Relaxed structures from a DFT study of these cases:
- HfI4 adsorbed on a full inhibitor layer of butylphosphonic acid (bound by BuPO3H2 + OH* → PC4H10O3* + H2O; 3.4 per nm²) on amorphous SiO2 with 4.1 OH per nm²
- the reaction [C4H9O3P]H* + HfI4 → [C4H9O3P]HfI3* + HI at a full inhibitor layer of butylphosphonic acid (bound by BuPO3H2 + OH* → PC4H10O3* + H2O; 3.4 per nm²) on amorphous SiO2 with 4.1 OH per nm²
- the reaction O-H* + HfI4 → O-HfI3* + HI at a full inhibitor layer of butylphosphonic acid (bound by BuPO3H2 + OH* → PC4H10O3* + H2O; 3.4 per nm²) on amorphous SiO2 with 4.1 OH per nm²
- HfI4 adsorbed on a full inhibitor layer of butylphosphonic acid (bound by BuPO3H2 + OH* → PC4H10O3* + H2O; 3.4 per nm²), less one molecule per cell, on amorphous SiO2 with 4.1 OH per nm²
- the reaction [C4H9O3P]H* + HfI4 → [C4H9O3P]HfI3* + HI at a full inhibitor layer of butylphosphonic acid (bound by BuPO3H2 + OH* → PC4H10O3* + H2O; 3.4 per nm²), less one molecule per cell, on amorphous SiO2 with 4.1 OH per nm²
- the reaction O-H* + HfI4 → O-HfI3* + HI at a full inhibitor layer of butylphosphonic acid (bound by BuPO3H2 + OH* → PC4H10O3* + H2O; 3.4 per nm²), less one molecule per cell, on amorphous SiO2 with 4.1 OH per nm²

They can include metastable forms and reference structures, such as a clean host or a free molecule. Learned potentials proposed many of the starting structures, and made any amorphous part.

A slab (C16H48HfI4O68P4Si29), relaxed in r2SCAN+rVV10 with the first 34 atoms held:
170
Lattice="12.0481 0 0 -0.1842 12.0409 0 0 0 30" pbc="T T F"
H 6.495 8.504 6
H 1.397 2.37 6.221
H 5.891 4.253 6.189
H 11.44 11.547 6.236
O 0.269 11.591 6.618
O 0.771 2.226 6.933
O 8.161 3.645 7.092
H 10.633 4.226 7.212
Si 6.606 3.958 7.436
Si 6.571 8.685 7.449
Si 0.771 0.764 7.654
O 7.192 10.182 7.744
H 2.94 4.14 7.884
Si 9.444 3.98 8.027
O 5.941 2.668 8.148
O 7.549 7.546 8.092
O 5.076 8.57 8.086
O 2.237 0.405 8.21
O 6.488 5.182 8.481
O 9.145 0.083 8.704
O 11.695 0.874 8.784
O 9.067 5.368 8.81
O 3.884 10.753 8.875
O 9.703 2.679 8.951
Si 7.654 6.183 8.968
Si 7.948 10.878 9.001
Si 3.326 0.06 9.346
Si 10.2 1.178 9.301
Si 4.285 9.267 9.312
O 8.806 9.659 9.647
O 2.968 8.441 9.835
O 6.863 11.426 10.101
O 5.329 9.28 10.562
O 2.308 11.819 10.685
Si 3.008 4.316 9.328
O 3.045 5.909 9.505
O 4.473 1.162 9.662
Si 5.354 2.522 9.661
O 4.362 3.742 9.984
O 1.777 3.649 10.137
O 7.282 6.505 10.495
Si 2.836 7.041 10.603
O 6.517 2.678 10.786
O 10.311 1.083 10.901
Si 9.232 9.479 11.191
O 1.381 6.82 11.286
O 10.735 9.991 11.369
O 11.712 3.28 11.498
Si 1.273 3.346 11.648
O 9.039 3.179 11.709
O 4.103 7.075 11.656
O 9.022 7.981 11.733
Si 7.123 11.463 11.747
Si 10.442 2.371 11.888
Si 7.694 7.071 11.939
Si 4.99 8.446 11.95
O 7.855 0.892 12.049
Si 7.596 2.479 11.972
Si 1.979 0.348 12.097
O 8.278 10.408 12.085
O 1.977 1.976 12.18
O 0.269 11.928 12.21
O 6.42 7.934 12.533
O 1.622 4.607 12.639
Si 11.473 10.642 12.641
Si 1.068 6.135 12.732
O 8.11 5.853 12.888
O 4.001 9.3 12.901
O 6.032 11.134 12.918
H 4.776 5.826 12.956
O 0.4 9.444 13.112
O 2.643 11.633 13.242
O 11.58 6.171 13.278
O 10.747 1.831 13.366
O 5.342 5.167 13.391
O 7.184 2.863 13.494
O 1.824 7.169 13.751
O 10.432 11.214 13.757
Si 3.3 10.332 13.954
Si 1.08 8.539 14.264
Si 10.333 0.66 14.382
Si 8.465 5.56 14.435
O 9.253 4.178 14.632
Si 5.898 11.354 14.568
O 8.779 0.902 14.722
O 6.194 0.902 14.816
Si 7.471 1.879 14.76
Si 11.132 6.604 14.803
O 9.518 6.746 14.917
H 3.738 6.793 14.854
O 2.228 9.499 14.865
P 5.504 5.228 14.966
O 4.405 10.886 14.951
O 7.024 5.643 15.221
O 11.878 8.024 15.168
H 9.436 9.379 15.241
O 5.173 3.908 15.547
H 9.591 4.042 15.578
C 4.49 6.556 15.611
O 6.836 10.566 15.617
O 11.288 0.766 15.675
H 5.118 7.442 15.749
O 11.742 5.536 15.856
O 7.588 2.682 16.185
H 0.523 10.813 16.594
H 5.256 3.083 16.782
H 3.2 5.269 16.779
I 9.746 9.814 16.778
O 0.892 2.196 16.922
C 3.801 6.17 16.928
H 2.026 7.385 16.859
P 0.014 1.01 17.024
O 10.101 4.065 17.055
H 1.824 11.861 17.137
P 11.249 4.988 17.286
C 0.79 11.563 17.34
H 3.465 8.25 17.383
P 7.016 2.125 17.539
C 2.932 7.298 17.474
O 7.263 0.621 17.558
O 5.515 2.473 17.571
H 0.694 3.453 17.558
Hf 6.963 10.622 17.607
H 4.565 5.917 17.669
H 10.031 6.944 17.776
O 0.46 4.389 17.942
O 10.95 1.225 18.114
H 11.733 7.087 18.24
I 6.841 7.859 18.243
C 10.861 6.424 18.265
H 10.483 0.455 18.507
I 4.453 10.929 18.641
H 7.856 3.989 18.663
H 1.355 10.103 18.774
C 0.692 10.974 18.751
H 8.895 2.588 18.851
C 7.852 2.916 18.878
C 2.552 7.066 18.931
H 11.73 10.59 18.939
H 2.037 6.111 19.056
H 1.9 7.858 19.308
H 2.218 0.361 19.642
H 3.448 7.057 19.556
H 9.546 5.514 19.705
C 10.478 6.088 19.707
I 8.731 11.048 19.918
C 1.079 11.922 19.881
H 0.528 0.687 19.963
H 9.594 8.017 20.031
C 7.182 2.609 20.222
H 6.17 3.024 20.23
H 11.244 5.448 20.158
H 7.08 1.526 20.349
C 10.299 7.352 20.539
H 11.255 7.888 20.583
H 1.956 10.411 21.162
C 1.182 11.182 21.207
H 9.004 2.768 21.345
H 8.086 4.259 21.261
C 7.988 3.175 21.385
H 0.236 10.693 21.455
H 8.806 6.602 21.914
C 9.797 7.061 21.945
H 1.433 11.859 22.024
H 10.467 6.376 22.472
H 9.719 7.975 22.535
C 7.352 2.861 22.731
H 6.343 3.272 22.793
H 7.281 1.781 22.883
H 7.934 3.279 23.553

A slab (C16H47HfI3O68P4Si29), relaxed in r2SCAN+rVV10 with the first 34 atoms held:
168
Lattice="12.0481 0 0 -0.1842 12.0409 0 0 0 30" pbc="T T F"
H 6.495 8.504 6
H 1.397 2.37 6.221
H 5.891 4.253 6.189
H 11.44 11.547 6.236
O 0.269 11.591 6.618
O 0.771 2.226 6.933
O 8.161 3.645 7.092
H 10.633 4.226 7.212
Si 6.606 3.958 7.436
Si 6.571 8.685 7.449
Si 0.771 0.764 7.654
O 7.192 10.182 7.744
H 2.94 4.14 7.884
Si 9.444 3.98 8.027
O 5.941 2.668 8.148
O 7.549 7.546 8.092
O 5.076 8.57 8.086
O 2.237 0.405 8.21
O 6.488 5.182 8.481
O 9.145 0.083 8.704
O 11.695 0.874 8.784
O 9.067 5.368 8.81
O 3.884 10.753 8.875
O 9.703 2.679 8.951
Si 7.654 6.183 8.968
Si 7.948 10.878 9.001
Si 3.326 0.06 9.346
Si 10.2 1.178 9.301
Si 4.285 9.267 9.312
O 8.806 9.659 9.647
O 2.968 8.441 9.835
O 6.863 11.426 10.101
O 5.329 9.28 10.562
O 2.308 11.819 10.685
Si 2.998 4.314 9.334
O 3.03 5.907 9.505
O 4.475 1.162 9.664
Si 5.353 2.525 9.66
O 4.357 3.742 9.983
O 1.774 3.653 10.162
O 7.279 6.511 10.491
Si 2.836 7.041 10.605
O 6.528 2.696 10.773
O 10.314 1.07 10.902
Si 9.237 9.484 11.193
O 1.391 6.834 11.305
O 10.744 9.99 11.366
O 11.724 3.244 11.546
O 4.114 7.066 11.646
O 9.06 3.165 11.726
Si 1.282 3.343 11.679
O 9.024 7.984 11.73
Si 7.128 11.468 11.733
Si 10.452 2.335 11.921
Si 7.7 7.07 11.935
Si 4.998 8.437 11.944
O 7.846 0.9 12.038
Si 7.603 2.488 11.96
Si 1.995 0.344 12.108
O 8.283 10.419 12.081
O 2.005 1.974 12.195
O 0.28 11.935 12.243
O 6.425 7.93 12.534
Si 11.485 10.632 12.643
O 1.604 4.62 12.661
Si 1.054 6.152 12.748
H 4.766 5.829 12.921
O 8.108 5.834 12.864
O 4.004 9.28 12.901
O 6.011 11.14 12.875
O 0.458 9.458 13.075
O 2.675 11.626 13.248
O 5.329 5.16 13.347
O 11.555 6.233 13.254
O 10.736 1.769 13.399
O 7.177 2.878 13.477
O 1.804 7.17 13.789
O 10.428 11.157 13.766
Si 3.319 10.314 13.956
Si 1.072 8.561 14.27
Si 10.274 0.588 14.386
Si 8.472 5.548 14.411
Si 5.909 11.365 14.515
O 9.272 4.174 14.625
O 8.714 0.864 14.674
Si 7.435 1.874 14.731
O 6.139 0.916 14.771
Si 11.094 6.69 14.771
P 5.507 5.183 14.917
O 9.484 6.761 14.886
O 2.24 9.499 14.877
H 3.611 6.56 14.979
O 4.45 10.834 14.955
O 11.825 8.113 15.144
O 7.02 5.579 15.186
O 5.163 3.847 15.465
O 6.942 10.621 15.512
H 9.623 4.073 15.566
C 4.498 6.481 15.615
H 5.037 7.433 15.562
O 11.084 0.617 15.793
O 11.749 5.635 15.813
H 1.406 11.598 15.875
O 0.792 2.462 16.074
O 7.574 2.651 16.169
P 0.197 1.242 16.665
H 5.265 3.177 16.731
C 1.235 11.995 16.88
H 2.074 6.941 16.973
H 0.808 3.594 17.114
O 10.118 4.202 17.073
H 3.699 5.134 17.1
C 4.071 6.161 17.052
H 2.341 0.477 17.158
P 11.33 5.052 17.24
H 3.293 8.14 17.399
O 7.063 0.615 17.539
P 6.967 2.135 17.523
Hf 7.058 10.623 17.47
O 5.511 2.626 17.587
C 2.988 7.102 17.561
O 0.584 4.366 17.735
H 4.943 6.217 17.71
I 7.534 7.895 17.708
H 1.688 10.078 17.687
H -0.03 10.416 17.682
H 10.461 7.168 17.843
C 0.951 10.865 17.874
O 11.546 1.57 18.035
H 10.918 0.882 18.345
C 11.095 6.429 18.347
H 0.023 6.892 18.516
H 8.961 2.513 18.675
H 7.908 3.908 18.715
C 7.924 2.822 18.84
I 4.698 10.495 18.818
C 2.712 6.86 19.038
I 9.317 11.055 19.099
H 2.424 5.821 19.213
C 1.058 11.301 19.335
H 9.43 5.64 19.445
H 1.91 7.498 19.41
H 1.997 11.848 19.47
H 3.603 7.075 19.633
H 0.265 12.007 19.582
C 10.44 6.001 19.663
H 10.986 5.157 20.1
H 0.108 9.524 20.126
C 7.413 2.397 20.219
H 9.923 8.019 20.174
H 1.874 9.477 20.168
H 7.351 1.305 20.27
C 1.005 10.124 20.295
H 6.399 2.78 20.372
C 10.366 7.146 20.664
H 11.383 7.434 20.954
H 9.342 2.507 21.151
C 8.334 2.901 21.324
H 8.414 3.991 21.258
H 0.989 10.459 21.334
H 8.519 6.561 21.627
C 9.553 6.786 21.899
H 9.965 5.908 22.403
H 9.536 7.607 22.617
C 7.848 2.497 22.708
H 7.788 1.411 22.799
H 6.853 2.902 22.907
H 8.518 2.862 23.488

A slab (C16H47HfI3O68P4Si29), relaxed in r2SCAN+rVV10 with the first 34 atoms held:
168
Lattice="12.0481 0 0 -0.1842 12.0409 0 0 0 30" pbc="T T F"
H 6.495 8.504 6
H 1.397 2.37 6.221
H 5.891 4.253 6.189
H 11.44 11.547 6.236
O 0.269 11.591 6.618
O 0.771 2.226 6.933
O 8.161 3.645 7.092
H 10.633 4.226 7.212
Si 6.606 3.958 7.436
Si 6.571 8.685 7.449
Si 0.771 0.764 7.654
O 7.192 10.182 7.744
H 2.94 4.14 7.884
Si 9.444 3.98 8.027
O 5.941 2.668 8.148
O 7.549 7.546 8.092
O 5.076 8.57 8.086
O 2.237 0.405 8.21
O 6.488 5.182 8.481
O 9.145 0.083 8.704
O 11.695 0.874 8.784
O 9.067 5.368 8.81
O 3.884 10.753 8.875
O 9.703 2.679 8.951
Si 7.654 6.183 8.968
Si 7.948 10.878 9.001
Si 3.326 0.06 9.346
Si 10.2 1.178 9.301
Si 4.285 9.267 9.312
O 8.806 9.659 9.647
O 2.968 8.441 9.835
O 6.863 11.426 10.101
O 5.329 9.28 10.562
O 2.308 11.819 10.685
Si 3.006 4.293 9.332
O 3.015 5.889 9.466
O 4.471 1.163 9.663
Si 5.363 2.515 9.665
O 4.37 3.738 9.993
O 1.788 3.606 10.162
O 7.315 6.47 10.513
Si 2.865 7.023 10.573
O 6.532 2.642 10.795
O 10.35 1.104 10.908
Si 9.225 9.479 11.198
O 1.418 6.793 11.281
O 10.725 10.008 11.393
O 11.729 3.269 11.601
O 4.151 7.026 11.578
Si 1.298 3.309 11.68
O 9.06 7.964 11.717
Si 7.111 11.462 11.725
O 9.034 3.149 11.834
Si 7.703 7.103 11.939
Si 5 8.393 11.92
O 7.935 0.858 12.037
Si 10.454 2.343 11.961
Si 7.584 2.426 12.011
Si 2.032 0.296 12.138
O 8.217 10.362 12.082
O 1.984 1.93 12.225
O 0.349 11.82 12.351
O 6.46 8.001 12.484
O 1.703 4.577 12.653
Si 1.158 6.115 12.731
Si 11.444 10.586 12.713
O 5.917 11.274 12.807
O 3.994 9.239 12.859
O 8.029 5.938 12.993
O 0.271 9.328 13.238
O 11.682 6.144 13.312
O 2.786 11.627 13.256
O 10.775 1.774 13.441
O 7.001 2.747 13.5
O 1.928 7.151 13.738
O 10.35 11.191 13.751
Si 3.391 10.28 13.941
H 4.383 5.705 13.965
O 5.097 6.297 14.231
Si 1.139 8.48 14.302
Si 10.239 0.606 14.416
Si 8.513 5.677 14.501
Si 5.992 11.26 14.475
O 9.103 4.196 14.593
O 8.708 0.987 14.729
Si 7.35 1.854 14.826
O 2.262 9.502 14.836
Si 11.279 6.518 14.858
O 6.193 0.752 15.011
O 9.688 6.715 14.98
O 7.153 10.307 14.998
O 4.559 10.679 14.959
O 0.041 7.856 15.337
H 9.546 3.896 15.437
O 7.237 5.995 15.49
H 7.931 10.527 15.557
P 5.673 5.972 15.674
O 11.051 0.614 15.843
O 11.838 5.303 15.799
H 3.288 7.526 15.982
H 2.13 11.565 16.126
H 1.333 0.949 16.204
O 7.398 2.794 16.16
O 5.126 4.695 16.183
H 5.661 8.284 16.21
H 3.733 1.551 16.418
O 9.376 10.7 16.507
O 10.324 3.501 16.748
C 5.297 7.375 16.701
H 0.219 10.146 16.68
C 1.998 0.317 16.807
H 0.773 2.648 16.888
C 3.783 7.429 16.95
P 11.506 4.354 17.021
P 10.444 11.609 16.986
C 3.216 1.1 17.266
O 0.792 3.546 17.251
H 5.193 3.576 17.283
H 3.452 6.476 17.376
H 7.939 5.073 17.49
H 3.818 9.505 17.535
C -0.099 10.798 17.499
H 5.862 7.264 17.633
P 7.111 2.861 17.697
H 3.933 0.45 17.773
H 0.696 6.909 17.764
H 2.274 8.71 17.769
O 5.574 2.867 17.889
C 3.356 8.57 17.871
H 2.949 1.897 17.963
C 1.041 11.718 17.955
O 10.198 0.468 18.182
C 7.818 4.377 18.322
H 10.421 5.984 18.27
H 11.63 10.144 18.318
O 7.691 1.666 18.407
C 11.346 5.417 18.438
H 1.742 11.118 18.546
H 0.838 0.439 18.64
H 8.819 4.107 18.664
C 0.46 6.38 18.692
H 1.352 5.809 18.969
H 6.028 5.311 19.113
H 7.863 6.997 19.221
H 11.159 4.764 19.297
C 3.698 8.298 19.329
I 6.461 10.764 19.436
C 7.025 5.022 19.462
H 11.241 7.914 19.505
H 4.773 8.175 19.469
Hf 8.818 0.401 19.582
H 3.209 7.385 19.679
C 0.117 7.394 19.782
H 0.898 8.16 19.809
C 7.764 6.239 20.011
H 3.385 9.119 19.977
H 6.873 4.295 20.265
H 8.785 5.941 20.278
H 6.049 7.116 21.012
I 10.1 10.574 21.04
H 11.205 6.049 21.206
C -0.035 6.783 21.167
C 7.084 6.844 21.23
I 9.186 2.421 21.401
H 0.885 6.28 21.476
H 7.6 7.747 21.56
H 11.786 7.552 21.907
H 7.073 6.133 22.059
